Relaxed crystal structures

NaCa3Fe3AlSi8O24 (P1), relaxed in r2SCAN+U:
{"group": "P1", "cell": {"a": 5.274, "b": 8.894, "c": 9.713, "alpha": 90.18, "beta": 105.43, "gamma": 90.11}, "sites": [["Na", "1a", 0, 0, 0], ["Ca", "1a", 0.4931, 0.4013, 0.9993], ["Ca", "1a", 0.4972, 0.498, 0.4927], ["Ca", "1a", 0.9998, 0.8999, 0.4938], ["Fe", "1a", 0.4964, 0.1072, 0.4984], ["Fe", "1a", 0.9948, 0.2894, 0.4984], ["Fe", "1a", 0.9961, 0.6103, 0.995], ["Al", "1a", 0.4979, 0.8015, 0.9953], ["Si", "1a", 0.1945, 0.6142, 0.7101], ["Si", "1a", 0.1949, 0.2865, 0.2071], ["Si", "1a", 0.2975, 0.1012, 0.7928], ["Si", "1a", 0.3078, 0.7947, 0.2774], ["Si", "1a", 0.6865, 0.7973, 0.712], ["Si", "1a", 0.6947, 0.1013, 0.2028], ["Si", "1a", 0.7992, 0.2891, 0.7902], ["Si", "1a", 0.7999, 0.6135, 0.2787], ["O", "1a", 0.0927, 0.212, 0.8514], ["O", "1a", 0.1023, 0.6828, 0.3377], ["O", "1a", 0.2048, 0.4548, 0.6371], ["O", "1a", 0.2065, 0.4475, 0.1376], ["O", "1a", 0.2127, 0.0999, 0.6216], ["O", "1a", 0.2451, 0.7834, 0.1056], ["O", "1a", 0.278, 0.9515, 0.348], ["O", "1a", 0.2813, 0.2846, 0.3793], ["O", "1a", 0.2977, 0.6283, 0.8815], ["O", "1a", 0.3011, 0.9421, 0.8697], ["O", "1a", 0.3889, 0.723, 0.6396], ["O", "1a", 0.4058, 0.1846, 0.144], ["O", "1a", 0.5858, 0.1873, 0.851], ["O", "1a", 0.6068, 0.7233, 0.35], ["O", "1a", 0.6901, 0.9408, 0.1271], ["O", "1a", 0.6993, 0.6316, 0.1074], ["O", "1a", 0.7102, 0.9525, 0.6362], ["O", "1a", 0.7149, 0.295, 0.6191], ["O", "1a", 0.7455, 0.7912, 0.8832], ["O", "1a", 0.7817, 0.4534, 0.3469], ["O", "1a", 0.7832, 0.1058, 0.3749], ["O", "1a", 0.7947, 0.4486, 0.866], ["O", "1a", 0.8937, 0.6854, 0.6536], ["O", "1a", 0.9006, 0.2102, 0.1436]]}

CaFe2Si4O12 (C2), relaxed in r2SCAN+U:
{"group": "C2", "cell": {"a": 9.658, "b": 8.837, "c": 5.289, "beta": 107.18}, "sites": [["Ca", "2a", 0, -0.001, 0], ["Fe", "2a", 0, 0.5827, 0], ["Fe", "2b", 0, 0.7873, 0.5], ["Si", "4c", 0.2086, 0.2862, 0.0128], ["Si", "4c", 0.2093, 0.1079, 0.5212], ["O", "4c", 0.1142, 0.7794, 0.8913], ["O", "4c", 0.1155, 0.6247, 0.3808], ["O", "4c", 0.1357, 0.9442, 0.4399], ["O", "4c", 0.1453, 0.1783, 0.7508], ["O", "4c", 0.149, 0.4541, 0.9584], ["O", "4c", 0.1499, 0.2014, 0.2384]]}

CaFe3Si4O12 (C2), relaxed in r2SCAN+U:
{"group": "C2", "cell": {"a": 9.795, "b": 9.069, "c": 5.246, "beta": 106.13}, "sites": [["Ca", "2a", 0, 0.0016, 0], ["Fe", "2a", 0, 0.6129, 0], ["Fe", "2b", 0, 0.4415, 0.5], ["Fe", "2b", 0, 0.7994, 0.5], ["Si", "4c", 0.2042, 0.2898, 1.0015], ["Si", "4c", 0.2087, 0.1099, 0.51], ["O", "4c", 0.1185, 0.4378, 0.8825], ["O", "4c", 0.1195, 0.615, 0.4034], ["O", "4c", 0.1249, 0.7958, 0.9086], ["O", "4c", 0.138, 0.954, 0.4193], ["O", "4c", 0.1473, 0.221, 0.2477], ["O", "4c", 0.1507, 0.1669, 0.7597]]}
